Relaxed structures: Fm-3m SrO(100) on R-3 SbI3(10-11)

4 cells of SrO(100) on 1 of SbI3(10-11), with [01-1] along [1-210]; the film is strained by +2.1% and −0.6% in the plane and −0.2% along its normal. The learned potential PET-MAD placed the film on the substrate, for up to three pairs of terminations. DFT then relaxed up to 6 Å on each side of the interface, with the rest of the substrate held and the rest of the film rigid, and the same atoms of each slab alone.

The interface (18 I, 28 O, 6 Sb and 28 Sr atoms), relaxed in r2SCAN+rVV10:
80
Lattice="7.4315 0 0 -3.7157 7.2386 0 0 0 50.4" pbc="T T F"
I 2.483 4.489 7.476
I 4.871 1.205 8.547
Sb 3.454 6.519 9.068
I -1.313 5.066 9.64
I 1.197 1.866 10.675
Sb 3.475 0.235 11.073
I 2.492 5.694 11.561
I 4.919 2.458 12.668
I -1.203 6.297 13.676
I 1.276 3.093 14.714
Sb 3.716 1.423 15.212
I 2.479 6.952 15.786
I 4.952 3.711 16.704
Sb 0 2.001 17.279
I 2.44 0.331 17.777
I 1.203 4.366 18.815
I 6.24 0.989 19.834
I -2.502 4.975 20.793
Sb 0.22 3.218 21.394
I 2.511 1.632 21.811
I 1.292 5.704 22.842
Sb 3.968 4.354 23.355
I -1.196 2.377 24
I -2.449 6.477 24.862
Sr -0.309 1.93 27.538
Sr -0.287 5.524 27.533
O 1.585 0.158 27.629
Sr 3.444 1.93 27.56
O 1.566 3.739 27.634
Sr 3.369 5.522 27.609
O 5.272 0.111 27.65
O 5.266 3.724 27.657
Sr 1.563 0.117 30.103
Sr 5.27 0.12 30.108
O -0.293 1.924 30.079
O 3.415 1.927 30.084
Sr 1.552 3.726 30.109
Sr 5.281 3.736 30.109
O -0.3 5.545 30.074
O 3.418 5.549 30.099
O 1.56 0.117 32.665
O 5.276 0.117 32.665
Sr -0.298 1.926 32.665
Sr 3.418 1.926 32.665
O 1.56 3.736 32.665
O 5.276 3.736 32.665
Sr -0.298 5.546 32.665
Sr 3.418 5.546 32.665
Sr 1.56 0.117 35.236
Sr 5.276 0.117 35.236
O -0.298 1.926 35.236
O 3.418 1.926 35.236
Sr 1.56 3.736 35.236
Sr 5.276 3.736 35.236
O -0.298 5.546 35.236
O 3.418 5.546 35.236
O 1.56 0.117 37.806
O 5.276 0.117 37.806
Sr -0.298 1.926 37.806
Sr 3.418 1.926 37.806
O 1.56 3.736 37.806
O 5.276 3.736 37.806
Sr -0.298 5.546 37.806
Sr 3.418 5.546 37.806
Sr 1.56 0.119 40.377
Sr 5.276 0.119 40.377
O -0.3 1.928 40.377
O 3.416 1.928 40.377
Sr 1.56 3.738 40.377
Sr 5.276 3.738 40.377
O -0.3 5.547 40.377
O 3.415 5.547 40.377
O 1.558 0.112 42.847
O 5.274 0.112 42.847
O 1.558 3.731 42.847
O 5.274 3.731 42.847
Sr -0.299 1.926 42.914
Sr 3.417 1.926 42.914
Sr -0.299 5.546 42.914
Sr 3.417 5.546 42.914

The strained slab of Fm-3m SrO(100) alone (28 O and 28 Sr atoms), relaxed in r2SCAN+rVV10:
56
Lattice="7.4315 0 0 -3.7157 7.2386 0 0 0 28.8" pbc="T T F"
Sr -0.287 1.945 6.737
Sr 3.429 1.945 6.737
Sr -0.287 5.564 6.737
Sr 3.429 5.564 6.737
O 1.571 0.133 6.793
O 5.287 0.133 6.793
O 1.571 3.753 6.793
O 5.287 3.753 6.793
O -0.287 1.945 9.245
O 3.429 1.945 9.245
O -0.287 5.564 9.245
O 3.429 5.564 9.245
Sr 1.571 0.135 9.27
Sr 5.287 0.135 9.27
Sr 1.571 3.755 9.27
Sr 5.287 3.755 9.27
O 1.572 0.135 11.83
O 5.287 0.135 11.83
Sr -0.286 1.945 11.83
Sr 3.43 1.945 11.83
O 1.572 3.755 11.83
O 5.288 3.755 11.83
Sr -0.286 5.564 11.83
Sr 3.43 5.564 11.83
Sr 1.572 0.135 14.4
Sr 5.287 0.135 14.4
O -0.286 1.945 14.4
O 3.43 1.945 14.4
Sr 1.572 3.755 14.4
Sr 5.288 3.755 14.4
O -0.286 5.564 14.4
O 3.43 5.564 14.4
O 1.572 0.135 16.971
O 5.287 0.135 16.971
Sr -0.286 1.945 16.971
Sr 3.43 1.945 16.971
O 1.572 3.755 16.971
O 5.288 3.755 16.971
Sr -0.286 5.564 16.971
Sr 3.43 5.564 16.971
Sr 1.572 0.138 19.541
Sr 5.288 0.138 19.541
O -0.288 1.946 19.542
O 3.427 1.946 19.542
Sr 1.572 3.757 19.541
Sr 5.288 3.757 19.541
O -0.288 5.566 19.542
O 3.427 5.566 19.542
O 1.57 0.13 22.012
O 5.286 0.13 22.012
O 1.57 3.75 22.012
O 5.286 3.75 22.012
Sr -0.287 1.945 22.079
Sr 3.429 1.945 22.079
Sr -0.287 5.564 22.079
Sr 3.429 5.564 22.079

The interface (18 I, 28 O, 6 Sb and 28 Sr atoms), relaxed in r2SCAN+rVV10:
80
Lattice="7.4315 0 0 -3.7157 7.2386 0 0 0 51.2" pbc="T T F"
I 1.231 0.634 6.893
I 5.016 1.2 8.961
Sb -3.526 7 9.284
I -1.143 5.059 9.986
I 1.198 1.8 10.907
Sb 0.161 7.197 11.553
I 2.444 5.616 12.092
I 4.919 2.458 13.068
I -1.203 6.297 14.076
I 1.276 3.093 15.114
Sb 3.716 1.423 15.612
I 2.479 6.952 16.186
I 4.952 3.711 17.105
Sb 0 2.001 17.679
I 2.44 0.331 18.177
I 1.203 4.366 19.215
I 6.161 0.987 20.215
I -2.496 5.075 21.072
Sb -0.261 3.48 21.684
I 2.384 1.59 22.367
I 1.029 5.641 23.296
Sb 3.367 3.691 23.903
I 5.978 2.289 24.371
I 2.28 2.939 26.426
Sr -0.043 0.93 28.934
Sr 3.737 0.923 28.935
Sr -0.031 4.579 28.923
O 1.806 2.728 29.03
O 5.568 2.756 29.045
Sr 3.752 4.599 28.965
O -1.869 6.37 29.029
O 1.844 6.375 29.038
O -0.011 0.942 31.466
O 3.698 0.948 31.466
Sr 1.843 2.753 31.493
Sr 5.564 2.753 31.492
O -0.01 4.564 31.463
O 3.7 4.561 31.474
Sr -1.866 6.382 31.493
Sr 1.842 6.369 31.494
Sr -0.013 0.944 34.051
Sr 3.702 0.944 34.051
O 1.845 2.754 34.051
O 5.56 2.754 34.051
Sr -0.013 4.563 34.051
Sr 3.702 4.563 34.051
O -1.871 6.373 34.051
O 1.844 6.373 34.051
O -0.013 0.944 36.621
O 3.702 0.944 36.621
Sr 1.845 2.754 36.621
Sr 5.56 2.754 36.621
O -0.013 4.563 36.621
O 3.702 4.563 36.621
Sr -1.871 6.373 36.621
Sr 1.844 6.373 36.621
Sr -0.013 0.944 39.192
Sr 3.702 0.944 39.192
O 1.845 2.754 39.192
O 5.56 2.754 39.192
Sr -0.013 4.563 39.192
Sr 3.702 4.563 39.192
O -1.871 6.373 39.192
O 1.844 6.373 39.192
O -0.016 0.945 41.763
O 3.7 0.945 41.763
Sr 1.845 2.756 41.762
Sr 5.561 2.756 41.762
O -0.016 4.565 41.763
O 3.7 4.565 41.763
Sr -1.871 6.375 41.762
Sr 1.845 6.375 41.762
O 1.843 2.749 44.233
O 5.559 2.749 44.233
O -1.873 6.368 44.233
O 1.843 6.368 44.233
Sr -0.014 0.944 44.3
Sr 3.702 0.944 44.3
Sr -0.014 4.564 44.3
Sr 3.702 4.564 44.3
